Relaxed structures from a DFT study of an O vacancy near the interface of Al2O3 on Si(001)

They can include metastable forms and reference structures, such as a clean host or a free molecule. Learned potentials proposed many of the starting structures, and made any amorphous part.

A periodic cell (Al54H4O92Si104), relaxed in HSE06:
254
Lattice="10.8885 0 0 0 10.8885 0 0.0498 0.3116 31.9149" pbc="T T T"
O 1.401 4.209 0.084
O 3.999 7.074 0.135
Si 0.2 5.274 0.547
Si 5.984 10.402 0.521
Si 8.349 2.57 0.56
Si 5.084 5.917 0.552
Si 10.67 0.446 0.689
Si 2.523 3.165 0.723
Si 7.712 8.744 0.673
Si 3.01 8.229 0.751
Si 6.848 1.318 1.848
Si 1.352 6.934 1.829
Si 9.531 4.15 1.897
Si 6.775 6.959 1.868
Si 9.475 9.689 1.892
Si 1.401 1.531 1.987
Si 4.085 4.319 1.984
Si 4.288 9.655 2.021
Si 2.816 0.132 3.248
Si 5.493 2.817 3.156
Si 8.173 5.571 3.182
Si 0.008 8.297 3.183
Si 10.864 2.838 3.34
Si 2.687 5.632 3.32
Si 8.186 0.119 3.356
Si 5.517 8.249 3.394
Si 4.134 1.516 4.601
Si 6.829 4.19 4.554
Si 9.534 6.938 4.568
Si 1.395 9.648 4.561
Si 9.541 1.478 4.696
Si 1.362 4.223 4.651
Si 4.082 6.931 4.684
Si 6.864 9.622 4.713
Si 0.051 0.099 5.971
Si 5.468 0.135 5.985
Si 2.75 2.849 5.968
Si 8.167 2.865 5.987
Si 5.468 5.533 5.956
Si 10.888 5.59 5.972
Si 2.725 8.31 5.986
Si 8.224 8.259 6.018
Si 1.397 1.471 7.332
Si 4.112 4.195 7.327
Si 9.541 4.218 7.336
Si 1.377 6.936 7.34
Si 6.828 6.894 7.336
Si 9.589 9.637 7.343
Si 4.096 9.658 7.337
Si 6.826 1.488 7.352
Si 2.742 0.11 8.704
Si 8.213 0.113 8.682
Si 0.014 2.832 8.678
Si 5.456 2.847 8.694
Si 2.755 5.559 8.674
Si 8.193 5.559 8.708
Si 0.038 8.291 8.709
Si 5.464 8.279 8.678
Si 4.104 1.475 10.038
Si 1.383 4.197 10.024
Si 6.837 4.185 10.05
Si 4.119 6.905 10.049
Si 9.554 6.943 10.05
Si 6.849 9.633 10.032
Si 9.553 1.469 10.07
Si 1.384 9.642 10.079
Si 5.513 0.145 11.362
Si 2.717 2.811 11.376
Si 8.165 2.817 11.424
Si 0.028 5.572 11.373
Si 5.52 5.566 11.407
Si 2.745 8.254 11.399
Si 8.197 8.282 11.425
Si 10.9 10.989 11.449
Si 4.165 9.641 12.646
Si 4.148 4.141 12.662
Si 9.527 4.234 12.71
Si 1.37 1.477 12.792
Si 6.832 1.454 12.832
Si 1.369 6.9 12.773
Si 6.892 6.902 12.818
Si 9.513 9.644 12.83
Si 2.816 5.48 13.982
Si 5.532 8.363 14.044
Si 2.83 10.959 14.014
Si 5.41 2.817 14.137
Si 10.822 2.888 14.076
Si 8.259 5.522 14.216
Si 10.852 8.233 14.156
Si 8.152 10.985 14.259
Si 4.151 6.933 15.222
Si 1.451 4.146 15.342
Si 1.419 9.64 15.331
Si 4.145 1.352 15.497
Si 6.766 4.187 15.515
Si 9.485 1.6 15.564
Si 6.735 9.64 15.633
Si 9.583 6.883 15.683
Si 0.506 0.584 16.433
Si 2.228 2.245 16.51
Si 2.67 8.097 16.559
Si 0.54 5.759 16.749
Si 5.67 5.914 16.663
Si 7.79 2.627 16.981
Si 7.955 8.094 16.985
O 1.569 6.993 17.145
Si 5.452 11.053 17.117
O 6.9 1.225 17.42
O 6.806 6.927 17.352
O 3.584 8.698 17.719
H 4.873 5.364 17.777
H 0.331 0.283 17.896
O 2.25 2.372 18.184
O 0.518 5.012 18.22
O 8.582 8.752 18.326
O 7.905 3.061 18.564
Al 7.313 1.13 19.226
Al 1.841 0.896 19.313
Al 1.212 3.629 19.264
Al 3.476 8.771 19.436
O 1.854 10.017 19.437
O 8.986 0.648 19.501
O 2.624 4.707 19.618
Al 1.241 6.088 19.716
O 0.53 2.045 19.793
O 7.922 5.681 19.788
O 5.306 7.746 19.78
Al 8.721 9.695 19.828
O 5.589 4.718 19.863
Al 6.275 6.33 20.018
O 2.264 7.566 20.024
Al 7.399 3.896 20.138
O 10.727 7.218 20.072
O 6.984 10.344 20.06
O 6.131 1.981 20.22
Al 0.892 8.779 20.404
Al 4.81 0.716 20.488
O 3.122 1.317 20.465
O 4.424 9.888 20.461
Al 9.926 1.637 20.616
Al 4.026 4.5 20.617
O 0.385 4.688 20.583
Al 9.114 6.714 20.615
Al 5.986 9.051 20.779
O 10.261 9.705 20.758
O 8.873 3.024 20.99
O 8.131 8.218 20.995
O 4.233 3.188 21.787
O 6.239 6.53 21.812
O 6.921 4.015 22.021
O 3.491 5.607 22.002
O 10.555 0.976 22.132
Al 2.973 1.946 22.115
Al 10.535 4.678 22.143
O 9.099 5.749 22.139
O 1.401 9.207 22.142
O 5.129 0.853 22.259
Al 5.836 2.561 22.355
O 1.682 3.183 22.405
Al 10.686 10.058 22.542
O 6.271 9.26 22.586
Al 4.766 6.555 22.738
Al 8.404 3.148 22.818
Al 8.178 8.504 22.814
O 7.398 1.716 22.958
Al 2.282 4.735 22.979
Al 7.262 5.609 23.067
O 0.818 5.724 23.052
O 9.992 8.323 23.13
Al 6.701 10.986 23.054
O 10.147 3.311 23.229
O 4.051 8.053 23.231
O 2.144 0.917 23.263
O 8.374 10.243 23.343
Al 0.548 2.011 23.367
Al 2.453 8.777 23.433
O 7.667 7.21 23.921
O 5.525 5.613 24.006
Al 0.037 7.071 23.967
O 5.353 2.789 24.144
O 8.043 4.383 24.213
Al 4.946 9.233 24.336
O 10.878 10.659 24.314
O 3.028 4.223 24.477
O 1.496 7.866 24.608
O 5.767 10.821 24.618
O 3.186 9.797 24.72
Al 4.782 4.291 24.79
Al 9.231 10.422 24.896
Al 1.979 0.431 25.017
Al 5.013 1.408 25.162
O 0.989 2.144 25.185
O 10.286 6.159 25.337
O 3.349 1.561 25.624
Al 8.891 5.076 25.559
Al 7.41 7.69 25.621
O 5.714 8.293 25.639
Al 2.319 3.152 25.827
O 8.609 9.002 25.751
O 8.56 0.562 26.21
Al 2 8.459 26.244
O 7.73 6.101 26.409
O 4.525 4.373 26.549
O 1.437 10.234 26.487
O 5.817 1.958 26.642
O 1.858 4.887 26.631
O 9.868 4.223 26.786
O 3.472 7.449 26.775
Al 0.276 5.748 26.924
Al 3.411 5.72 27.107
Al 7.344 1.339 27.188
O 0.795 7.519 27.196
Al 5.214 8.118 27.432
Al 8.231 9.741 27.387
O 2.764 2.862 27.715
Al 4.727 2.872 27.747
O 7.229 8.279 27.677
Al 0.411 10.846 27.805
Al 9.665 2.98 27.98
O 9.932 9.72 27.998
O 7.953 2.647 28.149
Al 7.612 6.577 28.148
O 7.06 10.874 28.25
O 10.619 1.526 28.325
O 5.648 6.53 28.259
O 4.693 9.436 28.374
O 9.427 6.887 28.528
Al 10.637 8.126 28.501
O 0.489 5.226 28.682
O 4.423 1.359 28.843
Al 1.897 4.199 28.794
O 3.32 5.269 28.869
Al 2.695 1.548 28.971
O 5.614 3.778 28.998
O 1.799 10.945 28.977
Al 5.451 10.75 29.151
O 7.959 5.219 29.272
Al 5.01 5.401 29.441
Al 7.307 3.627 29.535
Al 9.801 5.407 29.623
O 9.873 3.507 29.67
O 1.625 2.722 29.854
O 0.571 8.592 29.886
Al 10.844 2.09 30.182
Al 1.392 9.946 30.414
O 5.7 10.881 30.866
O 0.383 0.446 31.041
O 5.53 5.583 31.049
O 7.533 3.163 31.161
O 10.276 5.994 31.177
H 8.176 8.673 31.205
H 3.357 2.838 31.546
O 2.586 9.602 31.552
O 9.775 1.994 31.889

A periodic cell (Al54H4O92Si104), relaxed in HSE06:
254
Lattice="10.8885 0 0 0 10.8885 0 0.0498 0.3116 31.9149" pbc="T T T"
O 1.405 4.203 0.09
O 3.998 7.071 0.134
Si 5.082 5.912 0.55
Si 5.984 10.411 0.516
Si 8.352 2.571 0.552
Si 0.208 5.274 0.55
Si 10.674 0.449 0.687
Si 2.525 3.16 0.734
Si 7.708 8.746 0.67
Si 3.014 8.228 0.754
Si 6.848 1.322 1.845
Si 1.354 6.935 1.833
Si 9.529 4.152 1.893
Si 6.772 6.959 1.866
Si 9.474 9.69 1.887
Si 1.397 1.53 1.996
Si 4.085 4.32 1.989
Si 4.29 9.659 2.02
Si 5.491 2.816 3.157
Si 8.169 5.571 3.18
Si 10.892 8.297 3.182
Si 2.813 0.129 3.251
Si 10.858 2.84 3.342
Si 2.685 5.632 3.323
Si 8.184 0.12 3.353
Si 5.514 8.25 3.394
Si 4.129 1.516 4.603
Si 6.824 4.19 4.555
Si 9.528 6.938 4.568
Si 1.389 9.647 4.563
Si 9.534 1.478 4.697
Si 1.356 4.224 4.653
Si 4.077 6.934 4.685
Si 6.86 9.624 4.713
Si 0.042 0.099 5.971
Si 5.462 0.134 5.987
Si 2.742 2.848 5.97
Si 8.158 2.863 5.989
Si 5.46 5.533 5.957
Si 10.88 5.59 5.973
Si 2.716 8.308 5.989
Si 8.217 8.26 6.018
Si 1.386 1.47 7.333
Si 4.102 4.196 7.328
Si 9.531 4.218 7.337
Si 1.367 6.935 7.344
Si 6.819 6.894 7.336
Si 9.579 9.638 7.346
Si 4.087 9.658 7.338
Si 6.815 1.489 7.357
Si 2.73 0.108 8.703
Si 8.201 0.112 8.687
Si 5.443 2.848 8.698
Si 10.891 2.83 8.679
Si 2.743 5.557 8.679
Si 8.18 5.557 8.708
Si 0.025 8.29 8.712
Si 5.453 8.277 8.678
Si 4.086 1.475 10.038
Si 1.369 4.193 10.027
Si 9.538 6.941 10.05
Si 6.836 9.631 10.034
Si 9.539 1.471 10.075
Si 6.822 4.19 10.055
Si 4.105 6.907 10.051
Si 1.372 9.64 10.08
Si 5.493 0.143 11.359
Si 2.699 2.805 11.384
Si 8.148 2.82 11.429
Si 5.502 5.57 11.413
Si 10.899 5.569 11.372
Si 2.731 8.252 11.405
Si 8.179 8.276 11.429
Si 10.888 10.987 11.449
Si 4.131 4.138 12.663
Si 9.508 4.24 12.714
Si 4.145 9.646 12.652
Si 1.349 1.471 12.804
Si 6.805 1.453 12.826
Si 1.354 6.891 12.774
Si 6.869 6.907 12.832
Si 9.502 9.639 12.824
Si 2.793 5.467 13.987
Si 2.812 10.954 14.033
Si 5.391 2.816 14.14
Si 10.792 2.882 14.078
Si 5.504 8.374 14.058
Si 8.231 5.518 14.227
Si 10.843 8.23 14.151
Si 8.134 10.985 14.237
Si 4.12 6.931 15.224
Si 1.427 4.124 15.349
Si 1.4 9.63 15.349
Si 4.119 1.366 15.512
Si 6.76 4.151 15.53
Si 9.439 1.592 15.553
Si 6.72 9.675 15.633
Si 9.564 6.893 15.675
Si 0.446 0.565 16.424
Si 2.183 2.216 16.539
Si 5.665 5.903 16.631
Si 2.627 8.068 16.581
Si 0.492 5.734 16.735
Si 7.811 2.636 17.047
Si 7.931 8.113 16.964
Si 5.425 0.184 17.128
O 1.528 6.955 17.156
O 6.821 6.911 17.298
O 6.838 1.297 17.586
H 4.876 5.385 17.765
O 3.552 8.621 17.759
H 0.198 0.26 17.869
O 2.199 2.323 18.219
O 0.437 4.974 18.199
O 8.498 8.799 18.341
O 8.118 3.225 18.514
Al 1.787 0.842 19.327
Al 1.12 3.582 19.256
Al 7.083 1.021 19.39
O 1.699 10.008 19.354
Al 3.663 8.377 19.45
O 2.545 4.656 19.58
O 5.402 7.72 19.579
Al 1.161 6.039 19.671
O 8.738 0.522 19.772
O 0.438 1.981 19.779
O 5.504 4.737 19.836
O 7.915 5.693 19.81
Al 8.878 9.604 19.84
Al 6.258 6.264 19.943
O 10.682 7.23 20.037
O 2.245 7.45 19.995
Al 7.489 3.826 20.146
O 6.343 10.468 20.184
O 6.456 2.291 20.375
Al 0.964 8.765 20.382
O 3.123 1.09 20.493
Al 3.959 4.472 20.562
O 0.327 4.674 20.564
Al 9.095 6.724 20.63
Al 9.865 1.607 20.688
Al 4.633 11.043 20.66
O 4.189 9.371 20.837
O 10.33 9.678 20.785
O 8.072 8.343 20.995
Al 5.987 8.784 20.954
O 8.998 3.115 21.084
O 4.21 3.151 21.689
O 6.162 6.725 21.732
O 6.953 4.114 22.044
O 3.463 5.581 21.967
Al 3.011 1.898 22.09
Al 10.459 4.622 22.114
O 1.437 9.165 22.142
O 5.109 0.831 22.229
O 10.565 0.954 22.165
Al 5.865 2.564 22.167
O 9.082 5.804 22.161
O 1.683 3.136 22.353
Al 10.751 10.039 22.561
Al 4.722 6.524 22.721
O 6.277 9.254 22.709
O 7.392 1.737 22.935
Al 8.386 3.174 22.894
Al 2.242 4.704 22.936
Al 8.198 8.551 22.882
O 0.778 5.687 23.016
Al 7.269 5.636 23.076
O 9.996 8.325 23.127
Al 6.699 11.014 23.079
O 2.168 0.906 23.269
O 10.149 3.307 23.305
O 4.06 7.989 23.324
Al 0.567 2.009 23.375
Al 2.487 8.758 23.44
O 8.386 10.285 23.358
O 5.544 5.596 23.94
Al 0.049 7.05 23.947
O 7.664 7.223 23.93
O 5.332 2.784 24.046
O 8.04 4.408 24.249
Al 4.983 9.222 24.349
O 10.914 10.63 24.329
O 3.02 4.222 24.431
O 1.501 7.854 24.6
O 5.771 10.843 24.633
Al 4.782 4.275 24.724
O 3.206 9.792 24.724
Al 9.261 10.448 24.904
Al 2.015 0.43 25.023
Al 5.029 1.447 25.126
O 1.013 2.136 25.187
O 10.297 6.17 25.338
O 3.375 1.58 25.627
Al 8.91 5.087 25.581
Al 7.429 7.702 25.646
O 5.74 8.303 25.669
O 8.617 9.026 25.742
Al 2.334 3.166 25.812
O 8.594 0.592 26.208
Al 2.018 8.463 26.231
O 7.751 6.117 26.425
O 4.531 4.383 26.493
O 1.468 10.239 26.495
O 5.852 2.007 26.597
O 1.871 4.901 26.597
O 9.891 4.233 26.797
O 3.49 7.457 26.772
Al 0.299 5.759 26.919
Al 3.421 5.723 27.075
Al 7.36 1.363 27.169
O 0.814 7.528 27.192
Al 5.225 8.125 27.445
Al 8.25 9.76 27.387
O 2.78 2.884 27.706
Al 4.746 2.892 27.71
O 7.266 8.295 27.692
Al 0.439 10.852 27.807
Al 9.688 2.983 27.983
O 9.953 9.731 27.988
O 7.975 2.656 28.148
Al 7.637 6.592 28.165
O 7.069 10.895 28.227
O 10.645 1.532 28.329
O 5.679 6.548 28.268
O 4.709 9.441 28.391
O 9.453 6.893 28.532
Al 10.657 8.137 28.495
O 0.52 5.235 28.678
O 4.45 1.375 28.809
Al 1.923 4.207 28.797
O 3.343 5.28 28.842
Al 2.724 1.563 28.957
O 5.632 3.795 28.968
O 1.827 10.961 28.98
Al 5.47 10.767 29.142
O 7.981 5.228 29.279
Al 5.024 5.412 29.43
Al 7.318 3.638 29.526
Al 9.828 5.411 29.621
O 9.903 3.515 29.671
O 1.656 2.73 29.853
O 0.591 8.613 29.877
Al 10.872 2.097 30.181
Al 1.415 9.96 30.413
O 5.707 10.903 30.859
O 0.402 0.457 31.043
O 5.525 5.575 31.048
O 7.541 3.161 31.149
O 10.296 6.001 31.175
H 8.172 8.673 31.203
H 3.362 2.826 31.562
O 2.597 9.606 31.558
O 9.78 1.995 31.887
